Relaxed structures from a DFT study of the aqueous equilibrium [Ru(NO3)(H2O)5]²⁺ ⇌ [Ru(NO3)(OH)(H2O)4]⁺ + H⁺; ligand, in any protonation state: nitrate

They can include metastable forms and fragments. Learned potentials proposed many of the starting structures.

A dissolved species (10 H, 1 N, 8 O and 1 Ru atoms, charge +2, doublet), relaxed in B3LYP-D4 in a continuum of water:
20
pbc="F F F"
Ru -0.186 0.001 0.142
O 1.7 0.63 0.355
N 2.734 0.295 -0.397
O 3.795 0.814 -0.101
O 2.583 -0.487 -1.332
O 0.052 -1.15 1.8
O -2.163 -0.515 0.07
O -0.376 1.157 -1.515
O -0.638 1.604 1.413
O 0.161 -1.626 -1.117
H -0.343 -0.824 2.629
H -0.145 -2.102 1.728
H -2.824 0.147 0.345
H -2.489 -0.939 -0.745
H -0.632 0.719 -2.347
H -0.888 1.982 -1.439
H 0.002 2.338 1.366
H -1.511 2.005 1.251
H 0.079 -2.494 -0.682
H 1.091 -1.555 -1.424

A dissolved species (10 H, 1 N, 8 O and 1 Ru atoms, charge +2, doublet), relaxed in B3LYP-D4 in a continuum of water:
20
pbc="F F F"
Ru 0.25 0.006 0.03
O -0.827 1.067 -1.279
N -2.06 1.518 -1.132
O -2.529 2.101 -2.092
O -2.66 1.335 -0.075
O 1.222 1.706 0.567
O -0.755 -1.668 -0.522
O 1.503 -1.088 1.217
O -0.983 0.234 1.696
O 1.604 -0.183 -1.56
H -1.317 -2.1 0.147
H 1.114 -1.597 1.952
H 1.207 -0.049 -2.439
H -1.194 -0.603 2.146
H 1.151 1.987 1.497
H -0.262 -2.362 -0.997
H 2.154 1.795 0.295
H -1.834 0.602 1.369
H 2.05 -1.048 -1.601
H 2.166 -1.653 0.782

A dissolved species (10 H, 1 N, 8 O and 1 Ru atoms, charge +2, doublet), relaxed in B3LYP-D4 in a continuum of water:
20
pbc="F F F"
Ru 0.241 0.049 -0.185
O -2.775 -0.249 0.716
N -2.334 -1.34 0.366
O -1.088 -1.436 -0.069
O -2.966 -2.38 0.396
O 1.661 -1.492 -0.209
O 1.745 1.431 -0.328
O 0.181 -0.088 -2.212
O -1.117 1.63 -0.287
O 0.294 0.203 1.841
H 1.305 -2.362 0.048
H 2.429 -1.34 0.371
H 2.654 1.128 -0.153
H 1.622 2.28 0.135
H 0.968 -0.448 -2.662
H -0.111 0.701 -2.705
H -0.831 2.427 0.194
H -1.949 1.329 0.136
H 0.582 -0.586 2.336
H -0.51 0.544 2.274

A dissolved species (10 H, 1 N, 8 O and 1 Ru atoms, charge +2, doublet), relaxed in B3LYP-D4 in a continuum of water:
20
pbc="F F F"
Ru 0.164 -0.158 -0.063
O -3.838 0.415 0.417
N -2.648 0.606 0.588
O -1.835 -0.214 -0.055
O -2.185 1.496 1.298
O -0.007 -1.432 -1.718
O 0.106 1.504 -1.226
O 2.202 -0.237 -0.205
O 0.185 -1.815 1.114
O 0.448 1.094 1.582
H 0.668 -1.287 -2.405
H -0.866 -1.378 -2.175
H 0.53 2.312 -0.883
H 0.344 1.414 -2.167
H 2.593 -0.542 -1.044
H 2.702 0.546 0.089
H 0.651 -1.758 1.968
H 0.434 -2.658 0.693
H 0.788 0.641 2.374
H -0.435 1.452 1.819

A dissolved species (10 H, 1 N, 8 O and 1 Ru atoms, charge +2, doublet), relaxed in B3LYP-D4 in a continuum of water:
20
pbc="F F F"
Ru 0.199 -0.039 -0.105
O -3.617 -1.432 0.219
N -2.562 -0.959 0.598
O -1.644 -0.78 -0.334
O -2.321 -0.657 1.765
O 0.832 -1.854 0.547
O 0.475 -0.703 -2.077
O -0.468 1.764 -0.754
O 0.051 0.561 1.886
O 2.127 0.647 -0.071
H 1.411 -2.365 -0.048
H 1.201 -1.908 1.448
H 1.092 -0.157 -2.597
H -0.343 -0.749 -2.604
H -0.408 2.521 -0.142
H -0.174 2.065 -1.633
H 0.1 1.526 2.011
H -0.84 0.281 2.192
H 2.367 1.3 0.611
H 2.523 0.938 -0.912

A dissolved species (10 H, 1 N, 8 O and 1 Ru atoms, charge +2, doublet), relaxed in B3LYP-D4 in a continuum of water:
20
pbc="F F F"
Ru 0.202 -0.005 -0.166
O -2.903 -0.241 0.512
N -2.42 -1.354 0.321
O -1.149 -1.473 -0.019
O -3.04 -2.397 0.427
O 1.597 -1.57 -0.15
O 1.725 1.352 -0.333
O 0.141 -0.187 -2.189
O -1.13 1.592 -0.307
O 0.225 0.156 1.857
H 1.287 -2.376 0.301
H 2.447 -1.344 0.268
H 2.627 1.05 -0.122
H 1.601 2.225 0.082
H 0.941 -0.521 -2.634
H -0.189 0.576 -2.697
H -0.891 2.354 0.251
H -1.997 1.263 0.02
H -0.122 0.977 2.251
H 1.048 -0.079 2.324

A dissolved species with 12 outer waters (34 H, 1 N, 20 O and 1 Ru atoms, charge +2, doublet), relaxed in B3LYP-D4 in a continuum of water:
56
pbc="F F F"
Ru 0.936 -0.585 -0.004
O 2.485 0.752 0.106
N 3.673 0.634 -0.396
O 4.445 1.575 -0.211
O 3.995 -0.375 -1.027
O 1.67 -1.537 1.654
O -0.724 -1.732 0.086
O 0.332 0.323 -1.689
O -0.087 0.797 1.184
O 1.888 -2.057 -1.174
H 1.292 -1.209 2.526
H 1.596 -2.517 1.587
H -1.572 -1.202 0.11
H -0.815 -2.613 -0.382
H -0.302 -0.185 -2.295
H 0.041 1.284 -1.645
H 0.178 1.765 1.07
H -1.062 0.724 0.984
H 1.951 -2.897 -0.638
H 2.802 -1.725 -1.305
O -3.019 1.759 -1.716
H -2.146 2.215 -1.723
H -3.062 1.291 -2.564
O 1.544 -4.052 0.548
H 0.696 -4.33 0.135
H 2.075 -4.854 0.665
O 0.381 -3.161 -3.263
H 0.831 -3.587 -4.009
H 1.082 -2.758 -2.706
O -1.271 -0.992 -3.259
H -0.762 -1.828 -3.388
H -2.07 -1.252 -2.774
O 0.575 -0.285 3.67
H 0.154 0.268 2.977
H -0.157 -0.73 4.124
O -2.537 0.118 0.39
H -3.323 0.046 0.984
H -2.8 0.671 -0.391
O 3.17 3.899 0.93
H 3.631 3.101 0.6
H 3.51 4.03 1.829
O -4.714 -0.092 2.043
H -4.937 -1.01 2.263
H -4.581 0.338 2.903
O 0.508 3.322 0.86
H 1.471 3.552 0.92
H 0.026 3.914 1.488
O -0.752 -4.132 -0.989
H -0.441 -3.993 -1.915
H -1.573 -4.644 -1.04
O -0.465 2.827 -1.58
H -0.108 3.414 -2.263
H -0.108 3.15 -0.709
O -0.861 4.945 2.594
H -1.791 5.048 2.336
H -0.898 4.571 3.489

A dissolved species (9 H, 1 N, 8 O and 1 Ru atoms, charge +1, doublet), relaxed in B3LYP-D4 in a continuum of water:
19
pbc="F F F"
Ru 0.373 0.132 -0.15
O -1.153 -1.314 -0.307
N -2.062 -1.6 0.565
O -2.076 -1.024 1.664
O -2.893 -2.45 0.259
O 1.604 -1.39 0.501
O 1.812 1.395 -0.244
O -1.027 1.509 -0.778
O 0.017 0.633 1.852
O 0.842 -0.411 -2.134
H -0.15 1.58 1.997
H -0.868 1.908 -1.652
H 1.903 1.901 0.581
H 2.297 -1.665 -0.126
H 0.072 -0.66 -2.673
H -0.819 0.16 2.077
H 2.041 -1.244 1.359
H 1.291 0.299 -2.626
H -1.204 2.243 -0.163

A dissolved species (9 H, 1 N, 8 O and 1 Ru atoms, charge +1, doublet), relaxed in B3LYP-D4 in a continuum of water:
19
pbc="F F F"
Ru -0.367 0.085 -0.143
O 0.963 -0.942 1.124
N 2.204 -1.225 0.899
O 2.721 -0.941 -0.192
O 2.831 -1.773 1.801
O -1.641 0.156 1.537
O -1.631 1.037 -1.229
O -1.183 -1.754 -0.599
O 0.821 -0.051 -1.864
O 0.605 1.813 0.428
H -2.147 0.983 1.618
H -2.459 1.22 -0.753
H 1.71 -0.315 -1.534
H 1.031 2.312 -0.291
H -1.203 -1.982 -1.545
H 0.93 0.796 -2.33
H 0.075 2.453 0.936
H -2.078 -1.917 -0.251
H -1.183 0.045 2.389

A dissolved species (7 H, 1 N, 7 O and 1 Ru atoms, charge +1, doublet), relaxed in B3LYP-D4 in a continuum of water:
16
pbc="F F F"
Ru 0.069 0.128 -0.064
O 0.244 0.744 -2.038
N 1.392 0.182 -2.19
O 2.032 0.215 -3.205
O 1.765 -0.427 -1.119
O 0.245 -0.738 1.833
O -0.912 -1.635 -0.71
O 0.969 1.728 0.469
O -1.794 0.816 0.588
H 1.167 -0.888 2.104
H -0.173 -0.263 2.574
H -0.474 -2.188 -1.378
H -1.241 -2.234 -0.018
H 0.681 2.008 1.355
H -1.953 0.851 1.549
H -2.017 1.702 0.25

A dissolved species (9 H, 1 N, 8 O and 1 Ru atoms, charge +1, doublet), relaxed in B3LYP-D4 in a continuum of water:
19
pbc="F F F"
Ru 0.044 0.293 -0.117
O 0.763 -0.333 1.683
N 1.269 -1.497 1.979
O 1.363 -2.376 1.115
O 1.634 -1.658 3.135
O 0.338 -1.489 -1.177
O -1.851 -0.455 0.497
O -0.33 2.093 0.925
O 1.742 1.011 -0.635
O -0.855 1.061 -1.824
H 0.803 -2.087 -0.55
H 0.917 -1.393 -1.953
H -2.573 0.185 0.621
H -2.216 -1.189 -0.026
H 0.464 2.653 0.989
H -1.007 2.654 0.507
H 2.286 0.345 -1.089
H -1.288 0.408 -2.403
H -1.501 1.774 -1.676

A dissolved species (9 H, 1 N, 8 O and 1 Ru atoms, charge +1, doublet), relaxed in B3LYP-D4 in a continuum of water:
19
pbc="F F F"
Ru 0.106 -0.103 -0.347
O -1.687 -0.197 0.61
N -1.928 -0.72 1.779
O -1.012 -1.225 2.437
O -3.088 -0.683 2.168
O 1.324 -0.678 1.261
O 0.222 1.945 0.219
O -1.085 0.448 -2.003
O -0.015 -1.926 -0.919
O 1.852 0.185 -1.436
H -0.575 0.819 -2.744
H 0.521 -2.505 -0.352
H 0.445 2.125 1.148
H 1.817 0.867 -2.13
H 1.865 0.045 1.621
H -1.564 -0.313 -2.378
H 2.657 0.358 -0.915
H -0.551 2.498 0.009
H 0.698 -0.94 1.973

A dissolved species (9 H, 1 N, 8 O and 1 Ru atoms, charge +1, doublet), relaxed in B3LYP-D4 in a continuum of water:
19
pbc="F F F"
Ru 0.216 -0.062 0.148
O -0.16 1.668 -0.86
N -1.319 2.157 -1.196
O -1.312 3.23 -1.784
O -2.358 1.547 -0.92
O 2.211 0.63 0.08
O 0.469 -0.985 -1.755
O 0.822 -1.853 0.999
O -1.744 -0.806 0.186
O 0.041 0.792 1.852
H -0.854 0.683 2.217
H 2.404 1.265 0.793
H 1.374 -1.228 -2.014
H -2.307 -0.071 -0.147
H 0.161 -2.306 1.553
H 1.639 -1.806 1.526
H 2.875 -0.075 0.178
H -2.067 -1.02 1.079
H -0.089 -1.761 -1.935

A dissolved species (7 H, 1 N, 7 O and 1 Ru atoms, charge +1, doublet), relaxed in B3LYP-D4 in a continuum of water:
16
pbc="F F F"
Ru -0.085 -0.019 0.141
O -0.357 1.201 1.798
N -1.424 1.741 1.321
O -1.706 1.275 0.153
O -2.071 2.577 1.888
O 1.103 1.48 -0.767
O -0.126 -1.016 -1.701
O 1.685 -1.072 0.501
O -1.179 -1.339 0.987
H -0.923 -2.233 0.706
H 1.503 1.263 -1.626
H 1.936 -1.768 -0.132
H -1.012 -1.048 -2.103
H 0.197 -1.935 -1.701
H 0.734 2.376 -0.846
H 1.725 -1.485 1.382

A dissolved species (9 H, 1 N, 8 O and 1 Ru atoms, charge +1, doublet), relaxed in B3LYP-D4 in a continuum of water:
19
pbc="F F F"
Ru 0.126 0.052 -0.234
O -1.875 0.012 0.145
N -2.474 0.204 1.286
O -3.696 0.156 1.279
O -1.814 0.423 2.308
O 0.097 -2.065 -0.004
O -0.5 -0.154 -2.243
O 0.126 1.949 -0.49
O 0.783 0.195 1.75
O 2.115 -0.122 -0.8
H 0.68 -2.43 0.684
H 0.235 -2.605 -0.8
H -0.747 0.7 -2.642
H 0.181 -0.525 -2.831
H 0.343 2.421 0.333
H -0.032 0.355 2.277
H 1.372 0.953 1.915
H 2.318 0.16 -1.71
H 2.763 0.32 -0.222

A dissolved species (9 H, 1 N, 8 O and 1 Ru atoms, charge +1, doublet), relaxed in B3LYP-D4 in a continuum of water:
19
pbc="F F F"
Ru 0.201 -0.027 0.19
O -0.136 1.536 -1.071
N -1.291 2.062 -1.368
O -2.33 1.589 -0.897
O -1.276 3.031 -2.117
O 2.192 0.675 0.115
O 0.549 -1.205 -1.548
O 0.743 -1.686 1.314
O -1.769 -0.736 0.32
O -0.069 1.064 1.739
H -0.936 0.89 2.143
H 2.33 1.441 0.701
H 0.098 -2.065 -1.587
H -1.917 -1.56 -0.176
H 0.055 -2.026 1.913
H 1.551 -1.586 1.849
H 2.852 0.016 0.396
H -2.321 -0.048 -0.114
H 1.474 -1.364 -1.802

A dissolved species (9 H, 1 N, 8 O and 1 Ru atoms, charge +1, doublet), relaxed in B3LYP-D4 in a continuum of water:
19
pbc="F F F"
Ru 0.357 0.138 -0.155
O -1.181 -1.294 -0.324
N -2.054 -1.625 0.569
O -2.032 -1.095 1.691
O -2.886 -2.472 0.261
O 1.57 -1.394 0.505
O 1.806 1.39 -0.242
O -1.027 1.528 -0.792
O 0.002 0.638 1.847
O 0.824 -0.405 -2.138
H -0.2 1.579 1.989
H -0.871 1.908 -1.675
H 1.928 1.86 0.6
H 2.273 -1.669 -0.111
H 0.055 -0.461 -2.732
H -0.812 0.135 2.085
H 1.992 -1.257 1.371
H 1.439 0.22 -2.563
H -1.183 2.277 -0.189

A dissolved species with 12 outer waters (33 H, 1 N, 20 O and 1 Ru atoms, charge +1, doublet), relaxed in B3LYP-D4 in a continuum of water:
55
pbc="F F F"
Ru 0.106 -0.562 0.013
O -1.223 -2.089 0.543
N -1.697 -2.374 1.706
O -1.542 -1.601 2.656
O -2.317 -3.436 1.813
O 1.646 -1.743 0.631
O 1.334 0.769 -0.736
O -1.58 0.555 -0.483
O 0.215 0.338 1.892
O 0.013 -1.517 -1.879
H 0.13 1.337 1.901
H -2.023 0.192 -1.295
H 1.905 1.178 -0.052
H 2.141 -2.227 -0.097
H -0.833 -1.271 -2.346
H -0.497 -0.05 2.435
H 2.325 -1.271 1.205
H 0.775 -1.23 -2.446
H -1.344 1.503 -0.669
O -0.359 2.89 -0.911
H 0.393 2.262 -1.057
H -0.432 3.436 -1.708
O 2.363 -0.599 -2.771
H 2.557 -0.107 -3.581
H 2.15 0.071 -2.064
O 0.317 -4.255 -1.837
H 0.275 -4.581 -2.749
H 0.128 -3.29 -1.901
O -0.808 4.556 3.687
H -1.018 5.457 3.34
H -0.181 4.705 4.412
O 0.29 2.966 1.788
H -0.048 3.212 0.901
H -0.122 3.572 2.456
O 2.827 2.093 1.307
H 3.486 2.778 1.125
H 2.004 2.56 1.589
O 3.449 -0.457 2.061
H 3.257 0.496 1.886
H 3.316 -0.576 3.014
O -1.476 6.999 2.601
H -0.747 7.405 2.105
H -1.726 7.671 3.256
O 2.874 -2.985 -1.354
H 2.834 -2.247 -1.999
H 2.141 -3.582 -1.611
O -3.845 -3.003 -2.039
H -3.264 -3.689 -1.616
H -4.252 -3.446 -2.799
O -2.425 -0.815 -2.631
H -2.69 -0.453 -3.489
H -2.995 -1.619 -2.462
O -2.243 -4.82 -0.766
H -2.234 -4.425 0.128
H -1.33 -4.683 -1.106
